Relaxed point defects in NaBC (Cmce)

Each is one defect in a periodic cell, named by the atoms that it adds and removes. Nearby atoms may have rearranged, and its site needn't be the most stable one. Unless it was free, the lattice is the bulk crystal's, which may come from another functional.

One interstitial H atom (B32C32HNa32, charge +1), loosely relaxed in r2SCAN:
97
Lattice="0 10.9074 0 0 0 -10.915 -8.2712 5.4537 -5.4575" pbc="T T T"
B -8.23 6.216 -14.459
C -8.253 15.523 -14.477
Na -5.599 5.392 -13.708
Na -6.675 8.273 -13.707
Na -5.679 10.916 -13.646
Na -6.691 13.603 -13.642
B -4.154 7.401 -12.886
B -4.133 12.855 -12.881
B -8.229 15.549 -12.876
C -4.125 3.568 -12.805
C -8.076 6.323 -12.777
C -4.149 9.026 -12.806
H -6.97 6.473 -12.625
C -4.165 6.296 -11.778
C -4.141 11.751 -11.776
B -4.145 4.67 -11.698
B -4.145 10.127 -11.699
Na -2.588 2.726 -10.921
Na -1.586 5.454 -10.913
Na -5.686 8.18 -10.913
Na -2.594 8.177 -10.921
Na -6.716 10.906 -10.913
Na -1.586 10.914 -10.923
Na -5.697 13.611 -10.925
Na -6.668 5.393 -10.821
B -4.155 6.216 -10.153
B -4.142 11.671 -10.155
C -0.015 1.875 -10.063
B -0.014 3.509 -10.143
C -4.151 4.592 -10.076
C -0.013 7.337 -10.053
B -0.008 8.951 -10.143
C -4.145 10.044 -10.076
B -4.143 3.487 -8.97
C -0.021 4.608 -9.035
B -0.012 6.23 -8.95
C -4.156 7.317 -9.047
B -4.147 8.94 -8.969
C -4.137 12.772 -9.049
Na -1.566 2.729 -8.198
Na -2.593 5.449 -8.196
Na -5.682 5.454 -8.178
Na -6.718 8.181 -8.187
Na -1.578 8.176 -8.173
Na -5.688 10.907 -8.186
Na -2.623 10.876 -8.219
Na -6.711 13.639 -8.183
B -0.019 4.695 -7.414
B -4.141 7.403 -7.425
B -4.116 12.859 -7.428
C -4.131 3.573 -7.349
C -0.004 6.31 -7.327
C -4.134 9.024 -7.347
C -8.263 11.768 -7.327
C -0.04 3.595 -6.298
C -4.133 6.299 -6.32
C -0.011 9.033 -6.305
C -4.089 11.752 -6.321
B -0.031 2.02 -6.161
B -4.128 4.674 -6.243
B -0.013 7.404 -6.22
B -4.123 10.125 -6.24
Na -2.601 2.734 -5.453
Na -6.688 5.456 -5.489
Na -1.59 5.469 -5.453
Na -5.693 8.175 -5.479
Na -2.586 8.177 -5.461
Na -1.571 10.89 -5.453
Na -5.68 13.626 -5.467
Na -6.707 10.912 -5.448
B -0.039 3.517 -4.664
B -4.134 6.219 -4.701
B -0.014 8.949 -4.673
B -4.123 11.669 -4.696
C -0.041 1.882 -4.588
C -4.125 4.59 -4.622
C -0.007 7.333 -4.599
C -4.142 10.047 -4.619
C -0.02 4.607 -3.568
C -4.147 7.319 -3.593
C -0.021 10.054 -3.571
C -4.132 12.768 -3.59
B -0.02 0.768 -3.486
B -4.124 3.481 -3.514
B -0.004 6.23 -3.491
B -4.143 8.943 -3.513
Na -1.582 2.73 -2.707
Na -2.582 5.451 -2.732
Na -1.58 8.18 -2.721
Na -2.59 10.9 -2.733
B -0.01 10.142 -1.951
C -0.004 0.859 -1.873
B -0.001 4.692 -1.945
B -0.012 1.962 -0.775
C -0.004 3.584 -0.842
B -0.004 7.416 -0.763
C -0.011 9.042 -0.841

One interstitial H atom (B32C32HNa32, charge -1), relaxed in r2SCAN:
97
Lattice="0 10.9074 0 0 0 -10.915 -8.2712 5.4537 -5.4575" pbc="T T T"
C -8.056 7.387 -15.586
B -8.19 8.963 -15.636
C -8.264 12.778 -15.541
C -8.269 10.061 -14.512
Na -5.732 5.468 -13.659
Na -6.739 8.144 -13.659
Na -5.715 10.886 -13.654
Na -6.727 13.634 -13.646
B -4.119 7.402 -12.872
B -8.268 10.142 -12.892
B -4.135 12.86 -12.866
B -8.267 15.612 -12.897
C -4.124 3.575 -12.79
C -4.12 9.028 -12.79
C -8.267 11.767 -12.807
C -4.129 6.299 -11.766
C -8.269 9.037 -11.783
C -4.145 11.754 -11.761
C -8.269 14.494 -11.777
B -4.125 4.674 -11.686
B -4.146 10.128 -11.685
Na -1.562 10.891 -10.957
Na -2.531 2.693 -10.874
Na -1.541 5.447 -10.929
Na -6.722 5.453 -10.919
Na -5.719 8.159 -10.937
Na -2.563 8.181 -10.9
Na -6.727 10.911 -10.919
Na -5.721 13.637 -10.936
C -4.132 4.593 -10.063
B -4.135 6.218 -10.142
C -8.267 7.343 -10.067
B -0.005 8.96 -10.145
C -4.182 10.047 -10.062
B -4.184 11.673 -10.136
H -1.491 0.994 -9.199
B -0.234 0.81 -9.007
B -4.172 3.488 -8.957
B -8.27 6.238 -8.965
B -0.001 6.225 -8.977
C -4.145 7.32 -9.036
B -4.164 8.941 -8.959
C -0.011 10.045 -9.043
C -4.23 12.778 -9.033
Na -1.566 2.753 -8.17
Na -2.579 5.45 -8.194
Na -5.714 5.463 -8.168
Na -6.708 8.21 -8.211
Na -1.545 8.179 -8.191
Na -5.75 10.903 -8.186
Na -6.734 13.636 -8.2
Na -2.669 10.85 -8.131
B -4.131 7.404 -7.412
B -8.268 10.16 -7.439
B -4.185 12.861 -7.414
B -8.266 15.608 -7.421
C -0.004 0.856 -7.333
C -4.153 3.578 -7.332
C -8.253 6.321 -7.348
C -4.148 9.026 -7.332
C -8.218 9.08 -6.356
C -4.109 6.301 -6.306
C -4.168 11.757 -6.304
B -0.001 1.954 -6.243
B -4.129 4.678 -6.228
B -8.182 7.441 -6.244
B -0.001 7.421 -6.244
B -4.154 10.129 -6.223
Na -2.574 2.716 -5.46
Na -1.559 5.457 -5.479
Na -5.672 8.181 -5.464
Na -2.553 8.188 -5.46
Na -6.704 10.934 -5.488
Na -1.551 10.908 -5.464
Na -6.732 5.462 -5.423
Na -5.727 13.655 -5.447
B -0.007 3.51 -4.701
B -4.116 6.222 -4.682
B -0.006 8.963 -4.703
B -4.148 11.677 -4.682
C -4.131 4.598 -4.603
C -0.014 7.341 -4.626
C -4.138 10.051 -4.602
C -0.022 4.623 -3.609
C -4.107 7.323 -3.577
C -0.008 10.064 -3.589
C -4.144 12.777 -3.576
B -4.136 3.494 -3.497
B -0.02 6.24 -3.524
B -4.124 8.945 -3.498
Na -1.536 2.735 -2.723
Na -2.552 5.444 -2.728
Na -1.553 8.191 -2.734
Na -2.576 10.909 -2.735
C -0.013 6.334 -1.906
C 0.001 9.047 -0.858
B -0.001 7.421 -0.79

One interstitial H atom (B32C32HNa32, atomic moments summing to 0.5 μB), loosely relaxed in r2SCAN:
97
Lattice="0 10.9074 0 0 0 -10.915 -8.2712 5.4537 -5.4575" pbc="T T T"
C -8.097 7.388 -15.587
B -8.198 8.986 -15.63
C -8.266 12.778 -15.534
C -8.254 10.06 -14.502
B -8.266 11.683 -14.426
Na -5.726 5.452 -13.649
Na -6.723 8.158 -13.638
Na -5.696 10.901 -13.648
Na -6.718 13.636 -13.643
B -4.138 7.405 -12.87
B -8.264 10.145 -12.879
B -4.127 12.861 -12.868
B -8.27 15.613 -12.897
C -4.117 3.576 -12.791
C -4.131 9.03 -12.792
C -8.267 11.765 -12.801
C -4.131 6.301 -11.767
C -4.139 11.756 -11.763
C -8.266 14.492 -11.776
B -4.123 4.678 -11.687
B -4.146 10.13 -11.684
Na -1.584 10.868 -10.972
Na -2.565 2.698 -10.884
Na -6.709 5.451 -10.928
Na -1.559 5.451 -10.919
Na -5.708 8.16 -10.932
Na -2.581 8.181 -10.91
Na -6.716 10.911 -10.916
Na -5.706 13.639 -10.932
C -4.122 4.596 -10.063
B -4.132 6.218 -10.142
C -8.264 7.336 -10.066
B -0.008 8.957 -10.142
C -4.173 10.05 -10.062
B -4.174 11.675 -10.139
H -1.444 1.038 -9.246
B -0.198 0.806 -9.004
B -4.162 3.489 -8.957
B -8.263 6.229 -8.97
C -4.142 7.322 -9.038
B -4.157 8.943 -8.959
C -0.008 10.046 -9.045
C -4.213 12.778 -9.033
Na -5.693 5.457 -8.183
Na -2.588 5.455 -8.187
Na -6.694 8.202 -8.226
Na -1.556 8.183 -8.188
Na -5.734 10.905 -8.19
Na -6.722 13.63 -8.194
Na -1.583 2.766 -8.149
Na -2.653 10.866 -8.145
B -4.135 7.406 -7.415
B -4.175 12.863 -7.414
B -8.261 15.596 -7.426
C -0.003 0.858 -7.335
C -4.151 3.578 -7.333
C -8.241 6.311 -7.348
C -4.152 9.029 -7.334
C -0.007 3.579 -6.316
C -4.124 6.303 -6.308
B -8.193 7.435 -6.269
C -8.229 9.062 -6.34
C -4.16 11.757 -6.306
B -0.003 1.949 -6.24
B -4.135 4.68 -6.227
B -0.003 7.42 -6.24
B -4.152 10.132 -6.225
Na -2.583 2.722 -5.461
Na -1.573 5.456 -5.477
Na -5.657 8.184 -5.465
Na -2.577 8.183 -5.459
Na -6.691 10.945 -5.479
Na -1.558 10.908 -5.471
Na -6.714 5.447 -5.437
Na -5.708 13.648 -5.442
B -0.007 3.506 -4.698
B -4.14 6.221 -4.685
B -0.007 8.957 -4.703
B -4.143 11.679 -4.684
C -4.138 4.598 -4.604
C -0.021 7.333 -4.618
C -4.138 10.053 -4.603
C -0.02 4.613 -3.597
C -4.153 7.323 -3.578
C -0.004 10.057 -3.589
C -4.136 12.778 -3.577
B -4.133 3.494 -3.497
B -0.017 6.235 -3.517
B -4.139 8.947 -3.5
Na -1.551 2.726 -2.729
Na -2.584 5.457 -2.735
Na -1.567 8.189 -2.738
Na -2.587 10.904 -2.738
B -0.004 4.707 -1.984
C -0.013 6.321 -1.894
C -0.005 9.037 -0.855
B -0.005 7.417 -0.784
